Relaxed structures: P-3m1 La2O2Se(01-11) on P63/mmc LaSeF(10-10)

2 cells of La2O2Se(01-11) on 2 of LaSeF(10-10), with [2-1-10] along [1-210]; the film is strained by +3.2% and +2.7% in the plane and −1.6% along its normal. The learned potential PET-MAD placed the film on the substrate, for up to three pairs of terminations. DFT then relaxed up to 6 Å on each side of the interface, with the rest of the substrate held and the rest of the film rigid, and the same atoms of each slab alone.

The interface (20 F, 44 La, 24 O and 32 Se atoms), relaxed in r2SCAN+rVV10:
120
Lattice="4.2054 0 0 0 16.3861 0 0 0 50.4" pbc="T T F"
F 0 2.047 6.604
F 0 10.24 6.604
La 2.102 2.048 7.816
La 2.102 10.241 7.816
Se 0.001 4.127 8.972
Se 0 8.161 8.972
Se 0.001 12.32 8.972
Se 0 16.354 8.972
F 2.104 2.046 10.175
La 2.102 6.142 10.166
F 2.104 10.239 10.175
La 2.102 14.335 10.166
La 0.001 2.049 11.383
F 0.001 6.142 11.408
La 0.001 10.242 11.383
F 0.001 14.335 11.408
Se 2.099 4.101 12.606
Se 2.099 8.185 12.606
Se 2.099 12.294 12.606
Se 2.099 16.378 12.606
F 0 2.048 13.82
La 0 6.145 13.82
F 0 10.241 13.82
La 0 14.338 13.82
La 2.103 2.048 15.034
F 2.103 6.145 15.034
La 2.103 10.241 15.034
F 2.103 14.338 15.034
Se 0 0 16.248
Se 0 4.096 16.248
Se 0 8.193 16.248
Se 0 12.29 16.248
F 2.103 2.048 17.462
La 2.103 6.145 17.462
F 2.103 10.241 17.462
La 2.103 14.338 17.462
La 0 2.048 18.676
F 0 6.145 18.676
La 0 10.241 18.676
F 0 14.338 18.676
Se 2.143 0.013 19.88
Se 2.092 4.111 19.902
Se 2.061 8.206 19.88
Se 2.113 12.304 19.902
F 0.041 1.978 21.093
La 4.09 6.176 21.112
F 4.164 10.171 21.093
La 0.113 14.37 21.112
La 2.164 2.125 22.31
F 1.944 6.309 22.342
La 2.041 10.319 22.31
F 2.259 14.501 22.341
Se 0.013 4.075 23.399
Se 4.192 12.269 23.399
Se 0.336 0.186 23.811
Se 3.866 8.381 23.813
La 1.561 6.317 24.732
La 2.639 14.509 24.731
F 3.52 5.615 25.832
F 0.68 13.809 25.832
O 3.11 2.59 27.292
O 1.091 10.782 27.291
La 0.997 1.607 27.624
Se 1.213 7.282 27.642
La 3.204 9.8 27.623
Se 2.987 15.475 27.641
La 3.188 4.757 28.08
La 1.012 12.95 28.08
O 1.043 3.79 28.783
O 3.157 11.983 28.782
O 1.008 1.049 29.985
O 3.192 9.242 29.985
La 1.078 8.172 30.7
La 3.121 16.365 30.7
Se 3.167 5.723 30.924
Se 1.033 13.916 30.924
La 1.038 3.232 31.076
La 3.163 11.425 31.075
O 3.13 2.142 31.774
O 1.071 10.335 31.774
O 1.046 7.688 33.112
O 3.149 15.881 33.112
La 3.148 6.588 33.851
La 1.046 14.781 33.851
Se 1.047 4.124 34.001
Se 3.15 12.317 34.001
La 3.156 1.652 34.153
La 1.053 9.845 34.153
O 1.05 0.554 34.896
O 3.153 8.747 34.896
O 3.149 6.084 36.225
O 1.046 14.277 36.225
La 1.046 4.984 36.964
La 3.148 13.177 36.964
Se 3.15 2.521 37.114
Se 1.047 10.714 37.114
La 1.053 0.049 37.266
La 3.156 8.242 37.266
O 1.05 7.144 38.01
O 3.153 15.337 38.01
O 1.046 4.481 39.338
O 3.149 12.674 39.338
La 3.147 3.406 40.015
La 1.044 11.6 40.015
Se 1.044 0.929 40.195
Se 3.147 9.122 40.195
La 1.048 6.674 40.403
La 3.151 14.867 40.403
O 3.152 5.583 41.105
O 1.049 13.776 41.105
O 3.15 2.859 42.302
O 1.047 11.052 42.302
La 1.044 1.847 43.034
La 3.146 10.04 43.034
La 3.151 5.036 43.404
Se 1.045 7.595 43.44
La 1.048 13.229 43.404
Se 3.148 15.788 43.44
O 1.05 3.998 43.854
O 3.152 12.191 43.854

The strained slab of P-3m1 La2O2Se(01-11) alone (24 La, 24 O and 12 Se atoms), relaxed in r2SCAN+rVV10:
60
Lattice="4.2054 0 0 0 16.3861 0 0 0 30.24" pbc="T T F"
O 3.151 2.733 6.809
O 1.048 10.927 6.809
Se 1.048 7.326 7.213
Se 3.151 15.519 7.213
La 1.048 1.693 7.252
La 3.151 9.886 7.252
La 3.152 4.897 7.617
La 1.048 13.09 7.617
O 1.048 3.881 8.348
O 3.151 12.074 8.348
O 1.049 1.137 9.558
O 3.151 9.33 9.558
La 3.151 0.045 10.256
La 1.048 8.238 10.256
Se 3.151 5.786 10.474
Se 1.048 13.979 10.474
La 1.049 3.328 10.644
La 3.152 11.521 10.644
O 3.152 2.227 11.339
O 1.049 10.42 11.339
O 1.047 7.775 12.668
O 3.149 15.968 12.668
La 3.149 6.675 13.408
La 1.046 14.868 13.408
Se 1.048 4.211 13.558
Se 3.15 12.404 13.558
La 3.157 1.739 13.709
La 1.054 9.932 13.709
O 1.051 0.641 14.453
O 3.154 8.834 14.453
O 3.149 6.171 15.782
O 1.047 14.364 15.782
La 1.046 5.071 16.521
La 3.149 13.264 16.521
Se 3.15 2.608 16.671
Se 1.048 10.801 16.671
La 1.054 0.136 16.823
La 3.157 8.329 16.823
O 1.051 7.231 17.566
O 3.154 15.424 17.566
O 1.047 4.568 18.895
O 3.149 12.761 18.895
La 3.148 3.494 19.572
La 1.045 11.687 19.572
Se 1.045 1.016 19.751
Se 3.147 9.209 19.751
La 1.049 6.761 19.96
La 3.151 14.954 19.96
O 3.152 5.67 20.662
O 1.05 13.863 20.662
O 3.151 2.946 21.858
O 1.048 11.139 21.858
La 1.044 1.934 22.591
La 3.147 10.127 22.591
La 3.152 5.123 22.961
Se 1.046 7.682 22.997
La 1.049 13.316 22.961
Se 3.148 15.875 22.997
O 1.05 4.085 23.411
O 3.153 12.278 23.411
